Relaxed surfaces of Br13Cs12 (P2/m)

Miller indices refer to the conventional cell with roughly a = 6.0 Å, b = 8.6 Å, c = 40.1 Å, beta = 91.7°. A slab's termination, or an adsorbate's site, needn't be the most stable one. Unless it was free, the lattice is the bulk crystal's, which may come from another functional.

A (12-3) slab (104 Br and 96 Cs atoms), relaxed in r2SCAN+rVV10 with the first 68 atoms held:
200
Lattice="14.6979 0 0 1.233 41.2197 0 0 0 29.4898" pbc="T T F"
Br 10.455 1.67 12.4
Cs 0.656 19.757 12.56
Br 4.33 19.756 12.56
Cs 8.005 19.757 12.56
Br 11.679 19.756 12.56
Cs 3.082 10.546 12.997
Br 6.754 10.55 12.992
Cs 10.426 10.544 12.989
Br 14.103 10.565 12.988
Cs 3.155 32.309 13.108
Br 6.832 32.29 13.117
Cs 10.51 32.31 13.115
Br 14.181 32.305 13.113
Br 1.907 23.098 13.544
Cs 5.581 23.097 13.545
Br 9.256 23.098 13.544
Cs 12.93 23.097 13.545
Br 10.48 41.185 13.705
Cs 0.656 13.894 13.976
Br 4.33 13.89 13.977
Cs 8.005 13.894 13.975
Br 11.679 13.889 13.977
Br 4.408 35.638 14.1
Cs 8.071 35.629 14.082
Cs 15.446 35.638 14.118
Br 11.758 35.694 14.086
Br 6.823 4.754 14.34
Cs 3.053 4.645 14.377
Br 14.103 4.711 14.401
Cs 10.457 4.663 14.451
Cs 3.158 26.44 14.529
Br 6.832 26.438 14.529
Cs 10.507 26.44 14.529
Br 14.181 26.438 14.529
Br 1.907 17.234 14.96
Cs 5.582 17.232 14.961
Br 9.256 17.234 14.96
Cs 12.93 17.232 14.961
Cs 5.631 39.008 15.039
Br 9.265 38.918 15.15
Br 1.985 38.961 15.089
Cs 13.035 39.026 15.113
Cs 0.642 8.034 15.372
Br 4.33 7.977 15.404
Cs 8.018 8.042 15.408
Br 11.68 8.034 15.39
Br 4.409 29.783 15.513
Cs 8.084 29.778 15.515
Br 11.758 29.782 15.513
Cs 15.432 29.778 15.514
Br 5.609 2.487 15.785
Cs 3.158 20.574 15.945
Br 6.832 20.574 15.945
Cs 10.507 20.574 15.945
Br 14.181 20.574 15.945
Br 1.907 11.367 16.377
Cs 5.579 11.361 16.374
Br 9.256 11.382 16.373
Cs 12.933 11.363 16.382
Br 1.985 33.107 16.502
Cs 5.663 33.128 16.501
Br 9.334 33.122 16.498
Cs 13.006 33.126 16.493
Cs 0.734 23.915 16.93
Br 4.409 23.915 16.93
Cs 8.083 23.915 16.93
Br 11.758 23.916 16.93
Br 4.4 0.782 17.09
Cs 1.075 15.638 8.209
Br 4.724 15.627 8.179
Cs 8.424 15.638 8.209
Br 12.073 15.628 8.179
Cs 15.323 37.402 8.235
Br 4.263 37.298 8.343
Cs 7.882 37.416 8.408
Br 11.612 37.408 8.426
Br 7.11 6.358 8.641
Cs 10.793 6.443 8.583
Cs 3.433 6.354 8.66
Br 14.432 6.371 8.678
Br 7.15 28.159 8.739
Br 14.502 28.177 8.744
Cs 3.501 28.177 8.769
Cs 10.851 28.169 8.767
Br 0.305 0.722 9.015
Br 1.989 18.937 9.183
Cs 5.663 18.922 9.209
Br 9.338 18.936 9.183
Cs 13.012 18.923 9.209
Br 4.341 9.703 9.608
Br 11.685 9.718 9.618
Cs 0.67 9.679 9.654
Cs 8.012 9.668 9.669
Br 4.373 31.472 9.744
Br 11.728 31.46 9.738
Cs 8.048 31.449 9.776
Cs 15.406 31.474 9.784
Cs 3.084 22.249 10.208
Cs 10.432 22.249 10.208
Br 6.761 22.265 10.175
Br 14.11 22.266 10.174
Br 15.108 40.241 10.408
Br 1.739 13.068 10.558
Cs 5.386 13.063 10.555
Br 9.083 13.063 10.556
Cs 12.737 13.07 10.559
Cs 12.607 34.799 10.629
Cs 5.292 34.821 10.685
Br 8.989 34.828 10.654
Br 1.605 34.914 10.67
Br 11.532 3.936 10.916
Cs 0.439 3.788 11.033
Cs 7.717 3.775 11.002
Br 4.12 3.898 11.057
Br 4.196 25.612 11.111
Cs 7.846 25.612 11.118
Br 11.547 25.611 11.111
Cs 15.196 25.615 11.116
Cs 3.186 16.426 11.588
Br 6.86 16.424 11.581
Cs 10.534 16.426 11.588
Br 14.209 16.425 11.582
Cs 3.204 38.226 11.654
Br 6.794 38.165 11.712
Cs 10.381 38.192 11.691
Br 14.055 38.18 11.756
Br 1.907 7.227 12.037
Cs 5.563 7.219 11.994
Br 9.254 7.167 12.038
Cs 12.938 7.22 12.028
Br 1.98 28.973 12.138
Cs 5.652 28.966 12.149
Br 9.332 28.97 12.138
Cs 13.003 28.968 12.148
Cs 3.085 14.704 17.342
Cs 10.436 14.706 17.341
Br 6.757 14.702 17.352
Br 14.108 14.699 17.352
Br 14.181 36.445 17.453
Cs 3.15 36.452 17.462
Br 6.835 36.505 17.451
Cs 10.525 36.452 17.496
Br 2.034 5.492 17.733
Cs 12.884 5.446 17.836
Cs 5.707 5.48 17.799
Br 9.294 5.507 17.778
Br 1.879 27.247 17.908
Cs 5.555 27.246 17.902
Br 9.228 27.248 17.908
Cs 12.903 27.246 17.902
Cs 0.893 18.056 18.374
Br 4.542 18.061 18.379
Cs 8.242 18.059 18.372
Br 11.892 18.06 18.379
Br 11.968 39.774 18.432
Cs 8.371 39.897 18.488
Cs 15.649 39.884 18.456
Br 4.556 39.736 18.573
Br 7.099 8.843 18.836
Br 14.483 8.757 18.82
Cs 10.796 8.851 18.805
Cs 3.482 8.873 18.861
Cs 3.351 30.602 18.931
Br 7.005 30.609 18.934
Cs 10.702 30.609 18.934
Br 14.349 30.604 18.932
Br 0.981 3.43 19.082
Br 1.979 21.406 19.315
Cs 5.656 21.423 19.282
Br 9.328 21.407 19.315
Cs 13.005 21.423 19.282
Cs 0.682 12.197 19.706
Cs 8.041 12.222 19.714
Br 11.715 12.199 19.746
Br 4.36 12.212 19.751
Cs 8.076 34.004 19.821
Cs 15.418 33.993 19.836
Br 4.403 33.953 19.872
Br 11.747 33.969 19.882
Cs 3.076 24.749 20.28
Br 6.751 24.735 20.307
Cs 10.425 24.75 20.28
Br 14.099 24.735 20.307
Br 14.55 1.73 20.474
Br 1.586 15.495 20.746
Cs 5.237 15.502 20.723
Cs 12.587 15.494 20.721
Br 8.939 15.513 20.751
Br 1.656 37.301 20.812
Br 8.978 37.314 20.848
Cs 12.656 37.317 20.83
Cs 5.295 37.229 20.906
Br 4.476 6.263 21.064
Cs 8.206 6.255 21.082
Br 11.825 6.374 21.146
Cs 0.765 6.27 21.254
Br 4.016 28.044 21.311
Cs 7.665 28.034 21.28
Br 11.364 28.045 21.31
Cs 15.013 28.033 21.28

A (120) slab (78 Br and 72 Cs atoms), relaxed in r2SCAN+rVV10 with the first 50 atoms held:
150
Lattice="14.6979 0 0 1.0757 40.0758 0 0 0 25.8205" pbc="T T F"
Cs 3.053 3.3 11.68
Br 6.823 3.415 11.672
Br 14.103 3.358 11.72
Cs 10.457 3.299 11.756
Cs 3.082 9.358 11.84
Br 6.754 9.363 11.836
Cs 10.426 9.358 11.832
Br 14.103 9.378 11.836
Cs 3.079 15.395 11.952
Br 6.754 15.397 11.953
Cs 10.428 15.395 11.953
Br 14.103 15.397 11.953
Cs 3.079 21.428 12.069
Br 6.754 21.429 12.069
Cs 10.428 21.428 12.069
Br 14.103 21.429 12.069
Cs 3.079 27.458 12.186
Br 6.754 27.463 12.185
Cs 10.428 27.458 12.185
Br 14.103 27.464 12.185
Cs 3.066 33.482 12.283
Br 6.754 33.544 12.303
Cs 10.442 33.481 12.319
Br 14.102 33.486 12.302
Br 5.609 0.856 12.495
Br 5.475 38.951 13.326
Cs 0.642 6.326 13.501
Br 4.33 6.263 13.518
Cs 8.018 6.325 13.538
Br 11.68 6.321 13.519
Cs 0.656 12.349 13.636
Br 4.33 12.344 13.635
Cs 8.005 12.349 13.635
Br 11.679 12.343 13.635
Cs 0.656 18.379 13.752
Br 4.33 18.378 13.752
Cs 8.005 18.379 13.752
Br 11.679 18.378 13.752
Cs 0.656 24.412 13.868
Br 4.33 24.41 13.868
Cs 8.005 24.412 13.868
Br 11.679 24.41 13.868
Br 4.33 30.444 13.984
Cs 8.002 30.449 13.981
Br 11.679 30.429 13.984
Cs 15.356 30.449 13.988
Br 4.261 36.392 14.149
Br 11.679 36.449 14.1
Cs 8.031 36.507 14.141
Cs 15.325 36.508 14.064
Br 11.624 3.492 8.154
Cs 7.775 3.273 8.261
Br 4.173 3.357 8.293
Cs 0.561 3.333 8.353
Cs 0.854 9.437 8.386
Br 4.508 9.439 8.355
Cs 8.205 9.395 8.407
Br 11.854 9.429 8.364
Cs 0.877 15.462 8.509
Br 4.53 15.464 8.472
Cs 8.225 15.457 8.509
Br 11.879 15.464 8.472
Cs 0.876 21.496 8.625
Br 4.529 21.497 8.589
Cs 8.225 21.494 8.625
Br 11.879 21.497 8.589
Cs 0.876 27.535 8.743
Br 4.531 27.538 8.711
Cs 8.224 27.532 8.744
Br 11.877 27.535 8.707
Br 4.509 33.6 8.828
Cs 8.192 33.576 8.836
Br 11.838 33.619 8.861
Cs 15.54 33.618 8.86
Br 10.371 0.93 8.979
Br 10.163 39.032 9.724
Br 8.961 6.302 9.99
Br 1.617 6.372 9.976
Cs 5.251 6.379 9.985
Cs 12.632 6.398 10.046
Br 1.706 12.414 10.129
Cs 5.356 12.416 10.139
Br 9.052 12.404 10.124
Cs 12.701 12.416 10.14
Br 1.706 18.447 10.242
Br 9.055 18.445 10.242
Cs 5.356 18.447 10.255
Cs 12.705 18.447 10.255
Br 1.706 24.481 10.358
Cs 5.356 24.481 10.371
Br 9.055 24.479 10.358
Cs 12.705 24.481 10.371
Br 1.698 30.523 10.468
Cs 5.349 30.528 10.487
Br 9.045 30.522 10.474
Cs 12.7 30.525 10.48
Br 8.851 36.531 10.634
Br 1.581 36.553 10.622
Cs 5.167 36.614 10.575
Cs 12.619 36.586 10.633
Cs 5.917 3.193 15.246
Cs 13.163 3.221 15.187
Br 2.233 3.277 15.186
Br 9.503 3.254 15.199
Br 2.039 9.285 15.346
Cs 5.735 9.279 15.333
Cs 13.082 9.282 15.34
Br 9.386 9.284 15.353
Cs 5.728 15.327 15.45
Cs 13.077 15.326 15.45
Br 2.029 15.328 15.462
Br 9.378 15.326 15.462
Br 2.029 21.362 15.578
Cs 5.728 21.36 15.565
Br 9.378 21.361 15.578
Cs 13.077 21.36 15.565
Br 2.032 27.403 15.696
Cs 5.728 27.392 15.681
Br 9.378 27.394 15.691
Cs 13.08 27.391 15.681
Cs 5.834 33.429 15.836
Br 9.468 33.435 15.844
Cs 13.15 33.409 15.774
Br 2.123 33.505 15.83
Br 0.921 0.775 16.096
Br 15.411 38.877 16.842
Cs 2.892 6.231 16.985
Br 6.575 6.207 16.993
Cs 10.242 6.189 16.961
Br 13.944 6.189 16.959
Cs 2.861 12.275 17.076
Br 6.553 12.269 17.11
Cs 10.208 12.272 17.078
Br 13.905 12.272 17.114
Cs 2.859 18.313 17.196
Br 6.555 18.31 17.232
Cs 10.208 18.311 17.196
Br 13.903 18.31 17.232
Cs 2.859 24.35 17.312
Br 6.555 24.343 17.348
Cs 10.207 24.345 17.312
Br 13.903 24.343 17.348
Cs 2.879 30.412 17.414
Cs 10.23 30.371 17.434
Br 6.576 30.368 17.465
Br 13.927 30.378 17.457
Br 6.911 36.45 17.528
Cs 10.523 36.474 17.468
Cs 3.309 36.534 17.56
Br 14.158 36.315 17.666

A (122) slab (104 Br and 96 Cs atoms), relaxed in r2SCAN+rVV10 with the first 68 atoms held:
200
Lattice="14.6979 0 0 -3.9285 40.8086 0 0 0 28.9989" pbc="T T F"
Cs 8.058 0.953 12.718
Br 11.827 1.067 12.729
Cs 0.764 0.939 12.793
Br 4.409 1.003 12.767
Br -0.516 10.191 12.768
Cs 3.158 10.196 12.769
Br 6.832 10.19 12.768
Cs 10.507 10.195 12.77
Cs -1.768 19.409 12.775
Br 1.907 19.41 12.775
Cs 5.581 19.409 12.775
Br 9.256 19.41 12.775
Cs 0.658 28.63 12.786
Br 4.33 28.626 12.782
Cs 8.002 28.632 12.779
Br 11.679 28.611 12.779
Br 6.684 39.214 13.104
Br 5.475 37.121 13.584
Cs 0.732 6.896 13.902
Br 4.409 6.915 13.909
Cs 8.086 6.894 13.909
Br 11.758 6.9 13.906
Br -0.517 16.117 13.913
Cs 3.158 16.118 13.913
Br 6.832 16.117 13.913
Cs 10.507 16.118 13.913
Cs -1.767 25.331 13.919
Br 1.907 25.335 13.92
Cs 5.581 25.331 13.918
Br 9.256 25.336 13.92
Br -3.019 34.524 13.921
Cs 0.627 34.588 13.895
Br 4.261 34.459 13.959
Cs 8.031 34.573 13.97
Br 1.986 3.616 15.045
Cs 5.647 3.623 15.029
Br 9.335 3.559 15.034
Cs -1.78 31.249 15.043
Cs 13.022 3.616 15.064
Cs 0.735 12.824 15.05
Br 4.409 12.826 15.051
Cs 8.083 12.824 15.05
Br 11.758 12.826 15.051
Br -0.517 22.04 15.057
Cs 3.158 22.042 15.057
Br 6.832 22.04 15.057
Cs 10.507 22.042 15.057
Cs 5.595 31.242 15.079
Br 1.907 31.307 15.073
Br 9.255 31.25 15.062
Cs 3.211 0.293 16.137
Br 6.98 0.407 16.149
Cs 10.615 0.278 16.212
Br 14.26 0.342 16.186
Br 1.986 9.53 16.187
Cs 5.66 9.535 16.189
Br 9.335 9.531 16.188
Cs 13.009 9.535 16.188
Cs 0.734 18.748 16.194
Br 4.409 18.749 16.195
Cs 8.083 18.748 16.194
Br 11.758 18.749 16.195
Br -0.517 27.966 16.201
Cs 3.155 27.972 16.198
Br 6.832 27.951 16.198
Cs 10.51 27.97 16.206
Br 1.837 38.554 16.523
Br 0.629 36.461 17.003
Cs 0.915 4.943 8.241
Br 4.583 4.875 8.232
Cs 8.282 4.875 8.247
Br 11.94 4.886 8.216
Br -0.163 14.126 8.203
Cs 3.539 14.109 8.234
Br 7.186 14.124 8.204
Cs 10.887 14.107 8.235
Cs -1.383 23.326 8.241
Br 2.265 23.34 8.208
Cs 5.966 23.327 8.241
Br 9.614 23.339 8.208
Cs 8.332 32.493 8.178
Cs 0.982 32.568 8.247
Br 4.645 32.574 8.222
Br -2.731 32.589 8.261
Br 9.007 1.622 9.344
Cs 12.628 1.566 9.28
Br 1.74 1.734 9.318
Cs 5.344 1.623 9.384
Cs 0.738 10.892 9.398
Br 4.417 10.864 9.363
Cs 8.088 10.886 9.397
Br 11.767 10.862 9.365
Br -0.499 20.084 9.371
Cs 3.172 20.104 9.402
Br 6.85 20.085 9.371
Cs 10.521 20.104 9.402
Cs -1.773 29.324 9.407
Br 1.902 29.299 9.363
Cs 5.571 29.332 9.423
Br 9.249 29.291 9.371
Br -3.464 39.777 9.705
Br 10.052 37.654 10.087
Cs 12.76 7.549 10.467
Br 1.763 7.569 10.465
Cs 5.415 7.551 10.46
Br 9.114 7.559 10.454
Cs 0.534 16.778 10.469
Br 4.234 16.777 10.462
Cs 7.883 16.777 10.469
Br 11.583 16.776 10.462
Br -0.695 25.998 10.467
Cs 2.952 25.994 10.473
Br 6.651 26 10.466
Cs 10.303 25.988 10.476
Br 8.867 35.086 10.503
Cs -2.021 35.215 10.522
Br 1.625 35.179 10.495
Cs 5.197 35.255 10.468
Br 14.176 4.23 11.637
Br 6.835 4.272 11.634
Cs 10.499 4.281 11.62
Br 1.995 13.482 11.641
Cs 5.668 13.476 11.65
Br 9.344 13.479 11.641
Br 4.418 22.696 11.646
Br 11.767 22.695 11.646
Cs 3.116 31.889 11.642
Cs 3.16 4.278 11.656
Cs 13.016 13.477 11.65
Cs 0.742 22.693 11.657
Cs 8.09 22.693 11.657
Br -0.538 31.896 11.654
Cs 10.492 31.885 11.678
Br 6.811 31.956 11.659
Br 6.833 6.239 17.319
Cs 10.509 6.247 17.304
Br -0.516 6.262 17.318
Cs 3.166 6.256 17.305
Br 1.897 15.461 17.322
Cs 5.573 15.466 17.314
Br 9.245 15.462 17.322
Cs 12.922 15.467 17.314
Cs 0.65 24.684 17.322
Br 4.324 24.681 17.327
Cs 8.002 24.678 17.321
Br 11.674 24.684 17.327
Br 6.87 33.893 17.327
Br -0.546 33.808 17.357
Cs 3.22 33.944 17.359
Cs 10.508 33.951 17.356
Br 4.629 2.87 18.496
Cs 0.945 2.995 18.453
Cs 8.353 2.957 18.518
Br 11.982 2.952 18.519
Br -0.342 12.167 18.501
Cs 3.359 12.164 18.495
Br 7.006 12.166 18.5
Cs 10.707 12.168 18.494
Cs -1.563 21.386 18.502
Br 2.085 21.381 18.506
Cs 5.785 21.382 18.501
Br 9.436 21.381 18.506
Br 4.655 30.614 18.537
Cs 8.343 30.592 18.487
Br -2.681 30.675 18.536
Cs 1.027 30.611 18.555
Cs 9.136 40.424 19.517
Br 5.543 40.473 19.544
Cs 0.728 8.847 19.564
Br 4.4 8.849 19.59
Cs 8.073 8.844 19.563
Br 11.745 8.86 19.587
Br -0.534 18.076 19.598
Cs 3.144 18.055 19.567
Br 6.815 18.074 19.598
Cs 10.493 18.055 19.567
Cs -1.752 27.303 19.571
Br 1.924 27.291 19.604
Cs 5.6 27.277 19.577
Br 9.273 27.293 19.599
Cs 1.984 40.396 19.556
Br -1.686 40.621 19.631
Br -2.884 38.087 19.997
Br 10.6 35.95 20.389
Cs 5.728 33.335 20.645
Br 1.647 5.61 20.744
Cs 5.29 5.59 20.705
Cs 12.639 5.631 20.742
Cs 0.348 14.835 20.731
Cs 7.697 14.834 20.732
Cs 2.795 24.049 20.731
Cs 10.148 24.052 20.73
Br 2.08 33.323 20.679
Cs -1.569 33.401 20.745
Br 8.993 5.621 20.763
Br 4.049 14.817 20.76
Br 11.398 14.818 20.76
Br -0.854 24.048 20.755
Br 6.497 24.033 20.761
Br 9.352 33.124 20.791

A (12-1) slab (78 Br and 72 Cs atoms), relaxed in r2SCAN+rVV10 with the first 50 atoms held:
150
Lattice="14.6979 0 0 -3.7712 40.1598 0 0 0 26.3967" pbc="T T F"
Br -0.595 15.86 11.665
Cs 3.079 15.858 11.664
Br 6.754 15.86 11.665
Cs 10.428 15.858 11.665
Cs 0.627 37.075 11.938
Br -3.019 37.019 11.979
Br 4.261 36.966 12.032
Cs 8.031 37.08 12.014
Cs 3.082 9.833 12.076
Br 6.754 9.838 12.072
Cs 10.426 9.833 12.068
Br -0.595 9.853 12.071
Cs 3.053 3.785 12.442
Br 6.823 3.898 12.424
Cs 0.658 31.032 12.388
Br 4.33 31.026 12.384
Cs 8.002 31.031 12.38
Br 11.679 31.011 12.385
Cs 10.457 3.79 12.518
Br 14.103 3.846 12.477
Cs 0.656 25.007 12.791
Br 4.33 25.005 12.791
Cs 8.005 25.007 12.792
Br 11.679 25.005 12.791
Cs 0.656 18.987 13.198
Br 4.33 18.986 13.198
Cs 8.005 18.987 13.198
Br 11.679 18.986 13.198
Br 5.609 1.42 13.466
Cs 0.656 12.969 13.606
Br 4.33 12.964 13.606
Cs 8.005 12.969 13.605
Br 11.679 12.964 13.606
Cs -1.78 34.14 13.9
Cs 5.595 34.143 13.937
Br 9.255 34.146 13.919
Br 1.907 34.204 13.915
Br 4.33 6.896 14.016
Cs 0.642 6.957 13.994
Cs 8.018 6.959 14.03
Br 11.68 6.954 14.012
Cs -1.767 28.131 14.326
Br 1.907 28.135 14.325
Cs 5.581 28.131 14.325
Br 9.256 28.136 14.325
Br 0.629 39.679 14.465
Cs -1.768 22.113 14.732
Br 1.907 22.114 14.732
Cs 5.581 22.113 14.732
Br 9.256 22.114 14.732
Br 4.641 15.65 8.166
Br 11.99 15.65 8.166
Cs 0.993 15.667 8.192
Cs 8.341 15.662 8.193
Cs 0.86 9.621 8.626
Br 4.511 9.614 8.605
Cs 8.211 9.578 8.65
Br 11.861 9.606 8.612
Cs -1.933 36.813 8.606
Br 1.764 36.834 8.565
Cs 5.474 36.848 8.562
Br 9.136 36.812 8.553
Br 11.606 3.686 8.88
Br 2.078 30.768 8.908
Br 9.424 30.782 8.915
Cs -1.582 30.786 8.954
Cs 5.775 30.81 8.96
Cs 7.736 3.423 9.053
Cs 0.546 3.532 9.114
Br 4.142 3.558 9.068
Br 2.108 24.757 9.319
Br 9.456 24.758 9.319
Cs -1.547 24.77 9.357
Cs 5.802 24.771 9.357
Br 1.868 18.73 9.731
Br 9.217 18.728 9.731
Cs 5.539 18.717 9.763
Cs 12.887 18.717 9.763
Br 10.444 1.246 9.973
Br 1.72 12.738 10.098
Cs 5.373 12.749 10.105
Br 9.065 12.728 10.093
Cs 12.718 12.75 10.106
Br -0.814 33.912 10.393
Cs 2.817 33.913 10.385
Br 6.523 33.947 10.421
Cs 10.171 33.931 10.422
Br 8.962 6.622 10.493
Br 1.612 6.696 10.485
Cs 5.256 6.705 10.481
Cs 12.628 6.737 10.542
Br -0.716 27.887 10.828
Cs 2.932 27.896 10.838
Br 6.629 27.892 10.824
Cs 10.279 27.898 10.838
Br 5.473 39.491 10.998
Br -0.746 21.868 11.234
Cs 2.903 21.881 11.242
Br 6.604 21.869 11.234
Cs 10.252 21.88 11.242
Br 2.057 16.094 15.162
Cs 5.759 16.103 15.157
Br 9.406 16.093 15.162
Cs 13.107 16.1 15.158
Br 7.028 37.296 15.43
Cs 10.707 37.379 15.449
Cs 3.438 37.387 15.478
Br 2.042 10.066 15.58
Cs 5.742 10.073 15.556
Br 9.39 10.067 15.587
Cs 13.083 10.064 15.568
Br -0.4 37.213 15.561
Cs 13.087 3.989 15.936
Br -0.383 31.258 15.888
Cs 3.315 31.288 15.872
Br 6.96 31.277 15.903
Cs 10.655 31.286 15.879
Cs 6.006 3.96 16.004
Br 2.331 4.059 15.955
Br 9.516 4.08 15.952
Br -0.408 25.223 16.305
Cs 3.289 25.238 16.29
Br 6.941 25.227 16.306
Cs 10.637 25.239 16.29
Cs 3.12 19.269 16.632
Cs 10.469 19.268 16.632
Br -0.556 19.231 16.669
Br 6.793 19.232 16.669
Br 1.068 1.888 16.941
Cs 2.862 13.215 17.038
Cs 10.209 13.21 17.041
Br -0.793 13.19 17.075
Br 6.552 13.194 17.073
Br -3.186 34.451 17.336
Cs 7.811 34.475 17.34
Br 13.977 7.078 17.425
Cs 0.46 34.36 17.397
Br 4.125 34.457 17.372
Br 6.576 7.14 17.476
Cs 10.249 7.149 17.468
Cs 2.918 7.224 17.503
Br 14.405 0.042 17.83
Cs 0.434 28.361 17.758
Br 4.125 28.373 17.79
Cs 7.782 28.374 17.757
Br 11.478 28.369 17.794
Cs 0.319 22.31 18.206
Br 4.019 22.318 18.231
Cs 7.668 22.313 18.205
Br 11.368 22.317 18.231

A (12-2) slab (78 Br and 72 Cs atoms), relaxed in r2SCAN+rVV10 with the first 59 atoms held:
150
Lattice="14.6979 0 0 6.0799 40.5439 0 0 0 26.5346" pbc="T T F"
Br 6.832 31.889 11.461
Cs 10.51 31.91 11.461
Br 14.181 31.904 11.458
Cs 17.853 31.909 11.454
Br 5.609 1.968 11.632
Br 4.33 7.471 11.71
Cs 8.018 7.535 11.719
Br 11.68 7.528 11.701
Cs 15.34 7.529 11.683
Cs 5.582 16.73 12.042
Br 9.256 16.732 12.041
Cs 12.93 16.73 12.041
Br 16.605 16.732 12.041
Br 6.832 25.94 12.38
Cs 10.507 25.941 12.38
Br 14.181 25.939 12.38
Cs 17.856 25.941 12.38
Cs 8.071 35.136 12.702
Cs 15.446 35.142 12.738
Br 19.106 35.144 12.72
Br 11.758 35.201 12.711
Br 4.4 0.16 12.79
Br 1.907 10.767 12.963
Cs 5.579 10.762 12.96
Br 9.256 10.782 12.961
Cs 12.933 10.763 12.967
Cs 3.158 19.978 13.301
Br 6.832 19.978 13.302
Cs 10.507 19.978 13.301
Br 14.181 19.977 13.302
Br 4.409 29.191 13.64
Cs 8.084 29.186 13.641
Br 11.758 29.19 13.64
Cs 15.432 29.185 13.64
Br 1.976 4.879 13.823
Cs 5.611 4.78 13.926
Br 9.256 4.831 13.88
Cs 12.904 4.768 13.85
Cs 20.329 38.424 13.937
Br 9.265 38.324 14.04
Cs 13.035 38.435 14.013
Br 16.683 38.372 13.983
Cs 3.158 14.018 14.222
Br 6.832 14.012 14.223
Cs 10.507 14.018 14.223
Br 14.181 14.013 14.223
Br 4.409 23.226 14.561
Cs 8.083 23.225 14.562
Br 11.758 23.226 14.561
Cs 15.432 23.225 14.562
Cs 5.663 32.442 14.903
Br 9.334 32.436 14.9
Cs 13.006 32.44 14.896
Br 16.683 32.421 14.902
Br 0.762 2.5 15.073
Br 6.833 8.06 15.143
Cs 10.493 8.061 15.125
Br 14.181 8.002 15.152
Cs 3.171 8.067 15.161
Cs 5.896 7.05 8.216
Br 2.217 6.96 8.254
Br 9.527 6.967 8.292
Cs 13.235 6.956 8.277
Br 10.329 1.148 8.359
Cs 3.49 16.226 8.605
Br 7.14 16.224 8.578
Cs 10.84 16.227 8.604
Br 14.489 16.223 8.579
Br 4.743 25.438 8.912
Cs 8.446 25.448 8.935
Br 12.093 25.438 8.912
Cs 15.795 25.446 8.935
Cs 13.251 34.539 9.259
Cs 5.917 34.612 9.296
Br 9.585 34.632 9.285
Br 16.88 34.69 9.33
Br 15.042 39.924 9.383
Br 6.789 10.225 9.524
Br 14.145 10.212 9.511
Cs 3.115 10.167 9.576
Cs 10.473 10.178 9.561
Br 4.373 19.434 9.867
Cs 8.047 19.406 9.904
Br 11.722 19.434 9.867
Cs 15.395 19.405 9.904
Cs 5.664 28.609 10.246
Cs 13.011 28.606 10.247
Br 9.344 28.655 10.209
Br 16.688 28.655 10.206
Br 6.653 4.339 10.324
Cs 2.837 4.202 10.406
Cs 10.261 4.208 10.44
Br 13.939 4.301 10.448
Br 6.595 37.814 10.537
Br 13.775 37.835 10.532
Cs 10.106 37.935 10.48
Cs 17.723 37.906 10.546
Br 4.184 13.483 10.742
Br 11.537 13.487 10.743
Cs 15.185 13.476 10.747
Cs 7.839 13.482 10.751
Cs 5.424 22.694 11.09
Br 9.122 22.707 11.082
Cs 12.773 22.693 11.09
Br 16.471 22.706 11.082
Cs 8.24 17.248 15.511
Cs 15.589 17.247 15.512
Br 4.543 17.261 15.522
Br 11.892 17.261 15.522
Cs 5.826 26.464 15.851
Br 9.477 26.47 15.859
Cs 13.174 26.461 15.85
Br 16.826 26.47 15.859
Br 14.264 0.663 16.243
Cs 18.139 35.644 16.168
Cs 10.813 35.681 16.227
Br 14.459 35.688 16.219
Br 7.11 35.761 16.205
Br 4.321 11.322 16.392
Cs 8 11.333 16.357
Br 11.672 11.319 16.39
Cs 15.341 11.317 16.354
Cs 5.621 20.541 16.699
Br 9.29 20.528 16.734
Cs 12.969 20.541 16.699
Br 16.639 20.528 16.734
Cs 10.544 29.748 17.041
Cs 17.899 29.745 17.041
Br 14.216 29.741 17.066
Br 6.871 29.75 17.071
Br 4.334 5.348 17.247
Cs 8.033 5.355 17.214
Cs 15.31 5.325 17.286
Br 11.649 5.381 17.27
Cs 15.543 38.965 17.307
Br 11.938 38.946 17.352
Cs 8.334 39.086 17.357
Br 19.182 38.836 17.535
Cs 5.219 14.505 17.666
Br 8.919 14.525 17.695
Cs 12.57 14.503 17.665
Br 16.266 14.514 17.69
Br 6.524 23.74 18.026
Cs 10.174 23.717 18
Br 13.873 23.739 18.027
Cs 17.523 23.717 17.999
Cs 15.121 32.919 18.348
Cs 7.772 32.959 18.32
Br 11.475 32.933 18.365
Br 18.823 32.94 18.357
